Relaxed point defects in Sc3S6AgLi2 (P31m)

Each is one defect in a periodic cell, named by the atoms that it adds and removes. Nearby atoms may have rearranged, and its site needn't be the most stable one. Unless it was free, the lattice is the bulk crystal's, which may come from another functional.

Li in place of one S atom (Ag6Li13S35Sc18, charge +1), relaxed in r2SCAN:
72
Lattice="9.7598 5.6348 0 0 11.2697 0 0 0 13.1185" pbc="T T T"
Sc 2.178 3.762 0.028
Sc 2.178 7.497 0.035
Sc 5.462 5.629 0.052
Sc 8.692 7.516 0.06
Sc 8.694 11.264 0.093
Sc 8.689 15.01 0.058
S 3.276 5.628 1.345
S 0.036 11.264 1.327
S 0.037 3.743 1.406
S 0.037 7.515 1.406
S 6.527 7.515 1.394
S 3.287 9.41 1.393
S 6.51 11.264 1.393
S 3.285 13.12 1.39
S 6.525 15.015 1.395
Li 4.367 11.265 2.269
Ag 0.017 11.26 3.746
Li 3.132 2.208 3.752
Ag 3.303 5.63 3.774
Li 6.548 7.56 3.805
Li 3.142 9.085 3.768
Li 9.677 9.462 3.808
Li 9.682 13.098 3.813
Li 6.553 14.977 3.805
Ag 4.949 11.284 4.801
S 1.149 9.331 5.046
S 1.142 1.939 5.059
S 4.414 3.715 5.109
S 1.056 5.641 5.081
S 7.566 5.644 5.068
S 4.407 7.56 5.109
S 7.578 9.378 5.135
S 7.578 13.153 5.117
Sc 2.195 11.278 6.549
Sc 2.178 3.763 6.618
Sc 5.472 5.642 6.597
Sc 2.178 7.511 6.621
Sc 8.723 7.54 6.57
Sc 8.691 11.272 6.601
Sc 8.714 15.01 6.57
Sc 5.534 9.229 6.761
Sc 5.536 13.321 6.768
S 3.293 5.637 7.897
S 3.287 9.425 7.912
S 0.07 11.26 7.852
S 6.49 11.273 7.892
S 3.29 13.12 7.912
S 0.025 3.755 7.96
S 6.609 3.853 8.034
S 6.606 7.422 8.034
S 0.023 7.521 7.957
Ag 3.256 5.622 10.31
Li 3.275 9.382 10.328
Ag 0.028 11.258 10.279
Ag 6.51 11.253 10.314
Li 3.274 13.147 10.331
Li 0.02 3.759 10.353
Li 0.017 7.502 10.351
Li 6.536 7.488 10.419
Li 6.541 15.042 10.422
S 1.131 1.929 11.628
S 4.385 3.708 11.638
S 4.378 7.554 11.642
S 1.136 9.332 11.629
S 7.658 9.35 11.637
S 4.298 11.272 11.619
S 7.653 13.179 11.639
S 1.046 5.636 11.661
S 7.578 5.634 11.654
Sc 5.489 9.375 13.108
Sc 2.151 11.262 13.074
Sc 5.49 13.153 13.111

Li in place of one S atom (Ag6Li13S35Sc18, charge +3), loosely relaxed in r2SCAN:
72
Lattice="9.7598 5.6348 0 0 11.2697 0 0 0 13.1185" pbc="T T T"
Sc 2.194 3.763 0.032
Sc 2.187 7.506 0.036
Sc 5.472 5.631 0.1
Sc 8.693 7.526 0.094
Sc 8.739 11.265 0.103
Sc 8.702 15.017 0.09
S 0.056 11.275 1.34
S 3.267 5.637 1.41
S 6.521 7.536 1.421
S 3.302 9.422 1.4
S 6.47 11.271 1.355
S 3.295 13.11 1.399
S 6.529 14.997 1.419
S 0.072 3.748 1.473
S 0.064 7.513 1.472
Li 4.324 11.268 2.387
Li 2.698 2.84 3.427
Li 2.702 8.425 3.43
Ag 7.171 11.269 3.629
Ag 9.717 5.619 3.747
Li 6.49 3.769 3.795
Ag 3.373 5.631 3.839
Li 6.483 7.5 3.799
Li 9.636 9.372 3.863
Li 9.636 13.175 3.868
S 1.114 1.895 5.1
S 4.371 3.65 5.121
S 1.017 5.64 5.082
S 7.526 5.639 5.093
S 4.361 7.619 5.131
S 1.125 9.374 5.089
S 7.524 9.345 5.159
S 7.527 13.198 5.154
Sc 2.146 3.749 6.647
Sc 5.406 5.629 6.583
Sc 8.671 7.521 6.591
Sc 8.678 15.022 6.592
Sc 2.136 7.519 6.654
Sc 1.995 11.26 6.694
Sc 8.682 11.265 6.671
Sc 5.504 9.192 6.825
Sc 5.5 13.343 6.822
S 3.252 5.636 7.905
S 3.257 9.449 7.91
S 6.427 11.27 7.86
S 3.251 13.077 7.904
S 9.696 5.64 7.956
S 9.749 9.371 7.975
S 9.734 13.161 7.978
S 6.558 3.851 8.05
S 6.554 7.405 8.052
Ag 3.257 5.633 10.32
Li 3.281 9.393 10.35
Ag 6.523 11.262 10.295
Li 3.279 13.146 10.349
Li 0.009 3.762 10.38
Li 0.005 7.507 10.382
Ag 0.028 11.264 10.388
Li 6.56 7.488 10.457
Li 6.562 15.049 10.458
S 1.134 1.945 11.648
S 4.388 3.732 11.648
S 1.141 9.326 11.641
S 4.318 11.274 11.632
S 1.057 5.639 11.682
S 7.572 5.638 11.699
S 4.382 7.54 11.654
S 7.665 9.364 11.668
S 7.662 13.176 11.674
Sc 5.473 9.342 13.087
Sc 2.158 11.263 13.071
Sc 5.466 13.196 13.091

Li in place of one S atom (Ag6Li13S35Sc18, charge -1), relaxed in r2SCAN:
72
Lattice="9.7598 5.6348 0 0 11.2697 0 0 0 13.1185" pbc="T T T"
Sc 2.148 7.548 0.043
Sc 2.138 11.333 0.026
Sc 8.636 15.107 0.038
Sc 2.132 3.794 0.058
Sc 5.415 5.689 0.051
Sc 5.393 9.452 0.06
Sc 8.65 11.314 0.062
Sc 5.388 13.2 0.075
S 3.234 5.687 1.344
S 3.194 1.926 1.424
S 6.497 3.832 1.419
S 6.53 7.565 1.396
S 9.717 9.372 1.403
S 6.484 11.328 1.371
S 3.195 9.444 1.462
S 9.742 13.236 1.465
Ag 9.62 5.975 1.931
Li 1.086 9.392 2.525
Li 3.22 1.874 3.822
Li 0.004 3.694 3.814
Li 6.531 3.783 3.818
Ag 3.24 5.629 3.763
Li 6.565 7.479 3.809
Ag 6.51 11.242 3.778
Li 3.456 9.396 3.885
Li 9.65 12.976 3.883
S 1.119 9.338 4.979
S 1.094 1.877 5.067
S 4.376 3.7 5.071
S 1.022 5.605 5.074
S 7.59 5.627 5.065
S 4.398 7.545 5.075
S 7.628 9.335 5.091
S 4.293 11.285 5.096
S 7.599 13.186 5.102
Sc 2.153 3.711 6.59
Sc 5.473 5.628 6.59
Sc 2.161 7.526 6.561
Sc 8.687 7.486 6.581
Sc 5.428 9.374 6.613
Sc 2.159 11.264 6.563
Sc 8.69 11.252 6.623
Sc 5.411 13.162 6.62
Sc 8.685 15.032 6.557
S 3.255 5.636 7.859
S 0.011 7.524 7.942
S 3.24 9.385 7.942
S 0.012 11.249 7.897
S 6.508 11.264 7.892
S 0.002 3.735 7.966
S 6.518 7.506 7.965
S 3.237 13.126 7.964
S 6.53 15.025 7.961
Ag 3.218 5.66 10.287
Ag 9.75 5.676 10.314
Ag 6.44 11.422 10.295
Li 3.235 1.948 10.365
Li 0.001 3.843 10.356
Li 6.463 3.8 10.363
Li 6.429 7.558 10.356
Li 3.21 9.425 10.362
Li 9.747 13.206 10.36
S 1.094 1.992 11.626
S 4.346 3.756 11.638
S 1.002 5.699 11.646
S 7.498 5.684 11.619
S 7.573 9.447 11.568
S 4.235 11.331 11.644
S 4.326 7.608 11.658
S 1.082 9.402 11.681
S 7.603 13.262 11.668
Sc 8.59 7.636 12.987

Li in place of one S atom (Ag6Li13S35Sc18, charge +2, atomic moments summing to 0.4 μB), loosely relaxed in r2SCAN:
72
Lattice="9.7598 5.6348 0 0 11.2697 0 0 0 13.1185" pbc="T T T"
Sc 2.185 3.763 0.028
Sc 2.181 7.497 0.035
Sc 5.478 9.371 0.012
Sc 5.469 13.161 0.015
Sc 5.465 5.628 0.074
Sc 8.69 7.52 0.082
Sc 8.71 11.259 0.139
Sc 8.698 15.019 0.079
S 0.052 11.274 1.332
S 0.06 3.738 1.449
S 3.271 5.631 1.369
S 0.049 7.516 1.446
S 6.523 7.52 1.412
S 3.28 9.416 1.392
S 3.271 13.112 1.391
S 6.528 15.005 1.411
S 6.473 11.27 1.468
Li 4.248 11.267 2.435
Li 2.845 2.64 3.551
Li 2.875 8.661 3.573
Ag 9.736 5.623 3.746
Li 6.514 3.762 3.801
Ag 3.3 5.637 3.792
Li 6.503 7.509 3.803
Li 9.669 9.428 3.84
Li 9.686 13.133 3.845
Ag 6.453 11.273 3.966
S 1.118 1.911 5.093
S 4.382 3.692 5.098
S 1.039 5.64 5.097
S 7.539 5.644 5.095
S 4.378 7.58 5.114
S 7.592 9.34 5.128
S 1.135 9.363 5.08
S 7.608 13.201 5.116
Sc 2.17 3.748 6.645
Sc 5.428 5.631 6.603
Sc 8.671 7.53 6.605
Sc 2.079 11.271 6.629
Sc 8.672 15.024 6.605
Sc 2.161 7.526 6.652
Sc 5.493 9.295 6.702
Sc 8.706 11.268 6.653
Sc 5.492 13.252 6.692
S 3.264 5.638 7.917
S 9.758 5.635 7.923
S 3.278 9.448 7.906
S 6.481 11.277 7.878
S 3.279 13.086 7.895
S 0.011 3.74 7.983
S 6.534 3.787 8.006
S 6.527 7.471 8.01
S 9.758 13.163 7.983
Ag 3.26 5.626 10.339
Li 3.296 9.385 10.333
Ag 6.525 11.26 10.299
Li 3.295 13.143 10.331
Li 0.007 3.772 10.38
Li 0.004 7.49 10.38
Li 6.547 7.504 10.419
Ag 0.034 11.26 10.354
Li 6.552 15.025 10.419
S 1.131 1.94 11.636
S 1.138 9.322 11.632
S 4.315 11.269 11.64
S 4.393 3.71 11.651
S 1.039 5.636 11.685
S 7.568 5.636 11.673
S 4.387 7.554 11.658
S 7.655 9.364 11.683
S 7.652 13.167 11.691
Sc 2.152 11.259 13.06

Li in place of one Sc atom (Ag6Li13S36Sc17, charge -2), relaxed in r2SCAN:
72
Lattice="9.7598 5.6348 0 0 11.2697 0 0 0 13.1185" pbc="T T T"
Sc 2.175 3.675 0.033
Sc 5.453 5.63 0.041
Sc 8.73 7.488 0.013
Sc 2.164 7.594 0.032
Sc 5.353 9.408 0.048
Sc 8.689 11.261 0.005
Sc 8.732 15.044 0.007
Sc 5.349 13.131 0.051
Li 2.24 11.281 0.173
S 3.247 5.639 1.271
S 0.018 11.267 1.284
S 6.522 11.272 1.323
S 3.287 1.949 1.434
S 0.002 3.754 1.391
S 6.522 7.507 1.368
S 3.29 9.313 1.427
S 9.75 13.137 1.389
S 6.531 15.019 1.366
Li 6.504 3.762 3.739
Ag 3.271 5.628 3.681
Ag 9.734 5.629 3.681
Li 6.5 7.507 3.74
Ag 6.502 11.26 3.731
Li 3.254 1.883 3.759
Li 0.017 3.74 3.76
Li 0.012 7.527 3.76
Li 3.256 9.385 3.753
S 1.109 1.915 5.085
S 4.37 3.72 5.081
S 1.044 5.64 5.06
S 7.536 5.64 5.081
S 4.365 7.554 5.085
S 7.626 9.338 5.063
S 1.115 9.357 5.079
S 4.284 11.274 5.082
S 7.62 13.203 5.068
Sc 2.166 3.744 6.598
Sc 5.438 5.632 6.608
Sc 2.159 7.528 6.601
Sc 8.67 7.52 6.602
Sc 5.42 9.385 6.596
Sc 2.184 11.265 6.614
Sc 8.694 11.265 6.575
Sc 5.413 13.156 6.599
Sc 8.677 15.021 6.598
S 0 0.004 7.895
S 0.001 3.76 7.944
S 3.252 5.639 7.885
S 6.525 11.274 7.87
S 9.753 13.139 7.943
S 3.254 1.881 7.961
S 6.505 7.516 7.956
S 3.262 9.384 7.96
S 6.513 15.018 7.955
Ag 3.234 5.622 10.319
Ag 6.446 11.258 10.299
Li 6.514 7.542 10.402
Li 9.746 9.41 10.4
Li 3.22 9.456 10.447
Ag 0.078 11.258 10.35
Li 3.219 13.079 10.444
Li 9.745 13.12 10.397
Li 6.521 14.994 10.399
S 1.071 1.999 11.571
S 4.378 3.701 11.605
S 1.028 5.634 11.629
S 7.532 5.638 11.587
S 4.371 7.563 11.609
S 1.075 9.261 11.557
S 7.618 9.349 11.629
S 4.312 11.271 11.639
S 7.612 13.183 11.635

Li in place of one Sc atom (Ag6Li13S36Sc17, charge -1, atomic moments summing to 0.7 μB), relaxed in r2SCAN:
72
Lattice="9.7598 5.6348 0 0 11.2697 0 0 0 13.1185" pbc="T T T"
Sc 2.176 3.699 0.028
Sc 5.455 5.642 0.034
Sc 8.73 7.497 0.016
Sc 2.164 7.575 0.026
Sc 8.688 11.25 0.025
Sc 8.727 15.046 0.019
Sc 5.367 9.402 0.052
Sc 5.361 13.144 0.061
Li 2.244 11.304 0.199
S 3.255 5.648 1.291
S 0.02 11.264 1.293
S 6.516 11.275 1.333
S 3.295 1.979 1.441
S 0.011 3.755 1.393
S 6.529 7.507 1.368
S 3.282 9.327 1.41
S 9.754 13.139 1.386
S 6.532 15.036 1.371
Ag 3.273 5.63 3.704
Ag 9.736 5.639 3.694
Ag 6.507 11.263 3.746
Li 3.256 1.884 3.783
Li 0.017 3.741 3.781
Li 6.502 3.76 3.763
Li 0.01 7.525 3.776
Li 6.503 7.505 3.76
Li 3.255 9.389 3.765
S 1.11 1.913 5.081
S 4.369 3.717 5.079
S 1.042 5.638 5.061
S 7.536 5.638 5.079
S 4.367 7.556 5.08
S 7.626 9.335 5.062
S 1.113 9.358 5.073
S 4.282 11.274 5.081
S 7.619 13.203 5.068
Sc 2.168 3.739 6.597
Sc 5.437 5.63 6.606
Sc 2.161 7.531 6.595
Sc 8.675 7.519 6.601
Sc 5.419 9.384 6.594
Sc 2.18 11.265 6.611
Sc 8.692 11.263 6.574
Sc 5.414 13.159 6.6
Sc 8.679 15.023 6.595
S -0.001 0.004 7.904
S 0.002 3.761 7.94
S 3.248 5.639 7.885
S 6.52 11.272 7.882
S 9.752 13.137 7.933
S 6.507 7.515 7.952
S 3.263 9.389 7.957
S 3.255 13.144 7.96
S 6.517 15.019 7.954
Ag 3.243 5.634 10.318
Ag 6.431 11.289 10.316
Li 9.725 13.097 10.344
Li 6.512 7.527 10.367
Li 3.212 9.43 10.405
Li 9.748 9.383 10.361
Ag 0.092 11.268 10.357
Li 3.214 13.075 10.409
Li 6.513 14.99 10.365
S 1.052 9.244 11.544
S 1.079 1.986 11.58
S 4.375 3.701 11.607
S 1.025 5.63 11.621
S 7.545 5.629 11.589
S 4.37 7.558 11.61
S 7.619 9.352 11.624
S 4.306 11.265 11.644
S 7.603 13.168 11.632

Ag in place of one S atom (Ag7Li12S35Sc18, charge +1), loosely relaxed in r2SCAN:
72
Lattice="9.7598 5.6348 0 0 11.2697 0 0 0 13.1185" pbc="T T T"
Sc 8.611 7.561 0.006
Sc 2.181 3.744 0.058
Sc 5.422 5.609 0.08
Sc 2.177 7.486 0.055
Sc 5.399 9.347 0.073
Sc 2.217 11.247 0.057
Sc 8.66 11.243 0.05
Sc 5.405 13.134 0.058
S 6.499 11.246 1.332
S 3.248 5.618 1.361
S 6.525 7.488 1.413
S 3.243 9.365 1.44
S 3.248 13.143 1.444
S 6.518 15.011 1.414
S 0 3.725 1.461
S 0.002 7.499 1.458
Ag 0.528 1.281 2.347
Ag 0.515 9.948 2.347
Ag 6.506 11.247 3.747
Ag 3.252 5.602 3.787
Li 6.544 7.466 3.844
Li 6.545 15.034 3.84
Li 3.296 9.374 3.869
Li 9.708 9.443 3.899
Li 3.299 13.134 3.869
Li 9.701 13.064 3.898
S 1.074 1.881 4.98
S 1.071 9.358 4.981
S 4.379 3.691 5.076
S 1.015 5.623 5.075
S 7.563 5.617 5.079
S 4.372 7.542 5.073
S 7.596 9.342 5.093
S 4.297 11.256 5.08
S 7.59 13.16 5.097
Sc 2.157 11.251 6.533
Sc 2.151 3.719 6.561
Sc 5.456 5.62 6.595
Sc 2.154 7.514 6.558
Sc 8.651 7.48 6.563
Sc 5.401 9.356 6.618
Sc 8.682 11.251 6.639
Sc 5.402 13.146 6.624
Sc 8.651 15.022 6.561
S 0.003 3.713 7.939
S 3.235 5.617 7.858
S 0.005 7.519 7.937
S 3.212 9.381 7.926
S 6.492 11.249 7.91
S 0.006 11.252 7.863
S 3.212 13.12 7.929
S 6.506 7.494 7.967
S 6.505 15.01 7.966
Li 3.224 1.863 10.326
Li 0.03 3.718 10.327
Li 6.487 3.755 10.34
Ag 3.221 5.6 10.275
Li 0.028 7.499 10.321
Li 6.488 7.476 10.342
Li 3.232 9.357 10.323
Ag 0.026 11.253 10.263
Ag 6.477 11.252 10.315
S 1.089 1.873 11.716
S 4.361 3.697 11.655
S 1.022 5.621 11.676
S 7.595 5.617 11.718
S 4.355 7.532 11.656
S 7.626 9.343 11.651
S 1.09 9.359 11.71
S 4.275 11.258 11.667
S 7.613 13.156 11.653
Sc 8.616 14.927 13.117

Ag in place of one S atom (Ag7Li12S35Sc18, charge +3), loosely relaxed in r2SCAN:
72
Lattice="9.7598 5.6348 0 0 11.2697 0 0 0 13.1185" pbc="T T T"
Sc 2.229 3.789 -0.001
Sc 2.227 7.488 0.006
Sc 5.518 9.338 -0.001
Sc 8.814 11.279 0.046
Sc 5.518 13.206 0.003
Sc 5.52 5.64 0.091
Sc 8.754 7.529 0.082
Sc 8.75 15.022 0.08
S 6.606 11.269 1.329
S 3.305 1.92 1.393
S 0.103 3.771 1.428
S 3.316 5.638 1.373
S 0.104 7.513 1.432
S 6.585 7.535 1.425
S 3.31 9.359 1.395
S 0.099 11.276 1.352
S 6.58 15.01 1.425
Ag 4.39 11.28 2.579
Li 2.701 2.722 3.497
Li 2.7 8.526 3.488
Ag 9.64 5.614 3.746
Ag 7.038 11.255 3.685
Li 6.43 3.764 3.8
Ag 3.266 5.624 3.807
Li 6.424 7.495 3.801
Li 9.606 9.379 3.822
Li 9.604 13.158 3.828
S 1.07 1.889 5.097
S 4.306 3.649 5.112
S 0.96 5.636 5.08
S 7.467 5.635 5.098
S 4.297 7.611 5.114
S 1.08 9.371 5.095
S 7.484 13.198 5.148
S 7.485 9.329 5.159
Sc 2.083 3.742 6.646
Sc 5.346 5.629 6.587
Sc 8.628 7.506 6.599
Sc 8.622 15.02 6.597
Sc 2.086 7.509 6.651
Sc 1.915 11.263 6.715
Sc 8.63 11.264 6.668
Sc 5.453 9.156 6.823
Sc 5.459 13.363 6.822
S 6.358 11.258 7.85
S 3.193 5.624 7.9
S 3.205 9.451 7.911
S 3.21 13.073 7.905
S 9.624 5.625 7.972
S 9.686 9.37 7.977
S 9.686 13.16 7.977
S 6.505 3.864 8.056
S 6.513 7.389 8.058
Ag 3.369 5.634 10.307
Ag 6.572 11.267 10.288
Li 0.052 3.74 10.369
Li 0.051 7.54 10.369
Li 3.335 9.409 10.356
Ag 0.087 11.268 10.379
Li 3.335 13.139 10.354
Li 6.609 7.493 10.455
Li 6.609 15.057 10.455
S 1.189 1.939 11.642
S 4.441 3.727 11.646
S 1.114 5.645 11.625
S 4.435 7.551 11.645
S 1.193 9.342 11.642
S 7.623 5.643 11.698
S 7.704 9.366 11.66
S 4.368 11.279 11.677
S 7.698 13.185 11.658
Sc 2.204 11.272 13.104

Ag in place of one S atom (Ag7Li12S35Sc18, charge -1), loosely relaxed in r2SCAN:
72
Lattice="9.7598 5.6348 0 0 11.2697 0 0 0 13.1185" pbc="T T T"
Sc 2.165 3.74 0.033
Sc 5.453 5.632 0.029
Sc 2.16 7.533 0.018
Sc 8.7 11.261 0.047
Sc 5.414 13.16 0.042
Sc 5.424 9.38 0.058
S 3.26 5.644 1.307
S 6.517 11.278 1.338
S 0.006 3.721 1.38
S 0.005 7.542 1.371
S 6.543 7.503 1.375
S 3.234 9.41 1.369
S 3.228 13.128 1.378
S 6.543 15.038 1.374
Ag 0.004 11.25 1.548
Ag 3.244 5.633 3.723
Li 3.233 1.871 3.78
Li 0.003 3.729 3.781
Li 6.527 3.774 3.778
Li 0 7.549 3.775
Li 6.527 7.497 3.784
Li 3.234 9.405 3.778
Ag 6.498 11.258 3.76
Ag 9.742 5.635 4.084
S 1.129 1.949 5.126
S 4.361 3.718 5.065
S 1.03 5.641 5.058
S 7.486 5.644 5.122
S 4.36 7.558 5.069
S 1.135 9.326 5.112
S 7.629 9.332 5.058
S 4.263 11.277 5.058
S 7.622 13.212 5.061
Sc 2.164 3.751 6.61
Sc 5.426 5.628 6.634
Sc 2.156 7.524 6.606
Sc 8.661 7.527 6.626
Sc 5.413 9.38 6.572
Sc 2.182 11.269 6.636
Sc 8.689 11.267 6.573
Sc 5.407 13.164 6.578
Sc 8.669 15.017 6.622
S 6.505 11.275 7.833
S 3.243 5.647 7.907
S 9.754 5.64 7.908
S 6.487 7.526 7.969
S 3.277 9.382 7.964
S 9.755 9.409 7.957
S 9.745 13.129 7.957
S 3.27 13.156 7.965
S 6.498 15.006 7.965
Ag 6.521 11.256 10.238
Li 0.014 3.781 10.35
Ag 3.267 5.633 10.326
Li 0.009 7.481 10.346
Ag 0.009 11.266 10.334
Li 3.277 1.9 10.354
Li 6.485 3.744 10.352
Li 6.487 7.521 10.358
Li 3.288 9.368 10.353
S 1.139 1.955 11.582
S 4.377 3.707 11.622
S 1.025 5.635 11.623
S 7.508 5.633 11.575
S 4.38 7.565 11.641
S 1.14 9.31 11.562
S 7.628 9.361 11.595
S 4.311 11.28 11.591
S 7.607 13.167 11.601
Sc 2.193 11.262 13.044
Sc 8.672 15.003 13.04
Sc 8.669 7.519 13.054

Ag in place of one S atom (Ag7Li12S35Sc18, charge +2, atomic moments summing to 0.5 μB), relaxed in r2SCAN:
72
Lattice="9.7598 5.6348 0 0 11.2697 0 0 0 13.1185" pbc="T T T"
Sc 2.163 3.754 0.052
Sc 5.402 5.613 0.083
Sc 2.16 7.477 0.052
Sc 5.399 9.348 0.08
Sc 8.646 11.246 0.073
Sc 5.402 13.143 0.066
S 6.48 11.25 1.338
S 3.226 5.616 1.367
S 6.523 7.49 1.412
S 3.199 9.401 1.434
S 3.2 13.103 1.438
S 6.515 15.012 1.412
S 9.731 9.323 1.452
S 9.733 13.171 1.452
Ag 0.765 1.355 2.481
Ag 0.757 9.864 2.485
Ag 3.249 5.601 3.79
Ag 6.507 11.241 3.758
Li 6.541 7.467 3.854
Li 3.346 9.367 3.893
Li 9.688 9.45 3.91
Li 3.348 13.138 3.892
Li 9.682 13.052 3.911
Li 6.54 15.031 3.852
S 1.078 1.872 4.988
S 1.077 9.361 4.992
S 4.38 3.696 5.074
S 1.015 5.622 5.069
S 7.573 5.616 5.067
S 4.373 7.535 5.072
S 7.593 9.338 5.091
S 4.297 11.254 5.081
S 7.586 13.161 5.093
Sc 2.156 3.729 6.563
Sc 5.461 5.619 6.587
Sc 2.159 7.5 6.564
Sc 8.64 7.477 6.568
Sc 5.402 9.351 6.616
Sc 2.169 11.251 6.555
Sc 8.683 11.251 6.631
Sc 5.404 13.147 6.621
Sc 8.638 15.02 6.567
S 3.215 1.857 7.927
S 0.002 3.711 7.929
S 3.244 5.613 7.867
S 0.006 7.519 7.929
S 3.213 9.373 7.926
S 0.005 11.249 7.859
S 6.492 11.248 7.895
S 6.504 7.493 7.966
S 6.5 15.011 7.965
Ag 0.015 11.254 10.246
Li 3.219 1.889 10.303
Li 0.02 3.736 10.3
Li 6.461 3.771 10.323
Ag 3.212 5.604 10.283
Li 0.025 7.492 10.297
Li 6.457 7.464 10.326
Li 3.223 9.336 10.302
Ag 6.478 11.253 10.281
S 7.592 9.361 11.641
S 4.292 11.255 11.635
S 7.589 13.141 11.64
S 1.064 1.871 11.718
S 4.344 3.695 11.669
S 1.002 5.622 11.685
S 7.588 5.619 11.728
S 4.337 7.537 11.673
S 1.063 9.367 11.718
Sc 8.57 7.61 13.078
Sc 2.268 11.25 13.059
Sc 8.57 14.884 13.075

Sc in place of one S atom (Ag6Li12S35Sc19, charge +1, atomic moments summing to 1.3 μB), relaxed in r2SCAN:
72
Lattice="9.7598 5.6348 0 0 11.2697 0 0 0 13.1185" pbc="T T T"
Sc 5.557 5.644 0.006
Sc 2.393 11.292 0.018
Sc 8.814 11.258 0.045
Sc 2.283 3.766 0.078
Sc 2.301 7.491 0.053
Sc 5.561 9.385 0.065
Sc 5.558 13.177 0.064
S 6.642 11.286 1.343
S 0.123 3.736 1.419
S 3.409 5.638 1.355
S 0.145 7.499 1.405
S 3.387 13.165 1.426
S 6.644 7.504 1.492
S 3.353 9.398 1.459
S 6.73 15.13 1.516
Ag 0.827 10.155 2.189
Sc 8.147 5.742 2.537
Ag 6.339 11.271 3.736
Li 3.049 1.857 3.814
Ag 3.094 5.633 3.755
Li 9.65 9.411 3.816
Li 9.609 13.111 3.81
Li 6.206 7.772 3.876
Li 3.197 9.424 3.886
Li 6.23 14.848 3.874
S 7.374 5.678 4.966
S 0.95 9.416 4.956
S 0.93 1.907 5.058
S 4.198 3.709 5.092
S 0.889 5.653 5.076
S 4.202 7.584 5.096
S 7.484 9.392 5.097
S 4.169 11.302 5.096
S 7.473 13.185 5.087
Sc 8.548 15.024 6.539
Sc 2.001 3.737 6.586
Sc 5.255 5.653 6.596
Sc 2.009 7.557 6.561
Sc 8.558 7.567 6.59
Sc 5.267 9.402 6.647
Sc 2.018 11.3 6.561
Sc 8.554 11.291 6.622
Sc 5.266 13.178 6.64
S 6.391 3.804 7.918
S 9.601 5.638 7.854
S 3.088 5.656 7.874
S 6.376 7.505 7.936
S 3.081 9.414 7.942
S 6.371 11.289 7.914
S 9.625 13.198 7.931
S 3.094 1.888 7.965
S 9.619 9.405 7.975
Ag 3.412 5.636 10.278
Li 0.144 7.513 10.326
Li 6.609 7.52 10.329
Li 3.39 9.404 10.331
Ag 0.129 11.26 10.255
Ag 6.652 11.313 10.306
Li 6.602 15.047 10.322
Li 0.118 3.758 10.365
Li 3.359 13.166 10.359
S 1.161 5.64 11.643
S 7.668 5.649 11.625
S 7.706 9.364 11.647
S 1.222 1.879 11.7
S 4.489 3.72 11.665
S 4.485 7.573 11.661
S 1.259 9.378 11.652
S 4.432 11.3 11.669
S 7.721 13.2 11.65
Sc 8.83 15.007 13.046
Sc 8.78 7.548 13.117

Sc in place of one S atom (Ag6Li12S35Sc19, charge +3), loosely relaxed in r2SCAN:
72
Lattice="9.7598 5.6348 0 0 11.2697 0 0 0 13.1185" pbc="T T T"
Sc 5.518 5.641 0.079
Sc 8.724 7.516 0.094
Sc 8.775 11.277 0.146
Sc 8.724 15.036 0.092
S 0.1 11.278 1.337
S 0.117 3.751 1.443
S 3.299 5.638 1.362
S 0.114 7.53 1.439
S 6.554 7.548 1.405
S 3.312 9.436 1.418
S 3.312 13.121 1.413
S 6.552 15.007 1.405
S 6.463 11.281 1.47
Sc 4.321 11.28 2.65
Li 2.632 2.937 3.454
Li 2.682 8.352 3.471
Ag 3.353 5.626 3.795
Li 6.507 7.521 3.828
Li 9.584 9.463 3.847
Li 9.611 13.078 3.849
Li 6.514 14.991 3.825
Ag 9.735 16.881 3.757
Ag 5.815 11.261 4.806
S 1.119 1.921 5.043
S 1.138 9.327 5.028
S 4.357 3.677 5.079
S 1.048 5.626 5.061
S 7.532 5.629 5.073
S 4.357 7.568 5.09
S 7.583 9.342 5.134
S 7.598 13.166 5.111
Sc 2.154 3.736 6.629
Sc 5.424 5.623 6.583
Sc 2.154 7.509 6.634
Sc 8.671 7.512 6.589
Sc 2.108 11.263 6.557
Sc 8.703 11.258 6.646
Sc 8.665 15.007 6.587
Sc 5.461 13.297 6.742
Sc 5.459 9.22 6.752
S 3.254 5.621 7.902
S 3.242 9.434 7.905
S 0.028 11.247 7.874
S 6.468 11.261 7.879
S 3.248 13.082 7.9
S 0.001 3.727 7.966
S 6.551 3.825 8.014
S 6.551 7.413 8.021
S 9.757 13.154 7.964
Li 0.028 3.768 10.325
Ag 3.315 5.651 10.307
Li 0.026 7.513 10.323
Li 3.329 9.403 10.292
Ag 0.083 11.273 10.294
Ag 6.54 11.273 10.294
Li 3.329 13.154 10.292
Li 6.606 7.488 10.388
Li 6.606 15.063 10.387
S 1.161 1.952 11.626
S 4.414 3.73 11.65
S 1.166 9.33 11.627
S 4.342 11.284 11.64
S 1.068 5.645 11.663
S 7.623 5.645 11.682
S 4.408 7.561 11.656
S 7.703 9.395 11.694
S 7.699 13.159 11.696
Sc 5.542 9.349 13.049
Sc 2.124 11.272 12.972
Sc 2.203 3.808 13.096
Sc 2.2 7.466 13.099
Sc 5.54 13.207 13.051
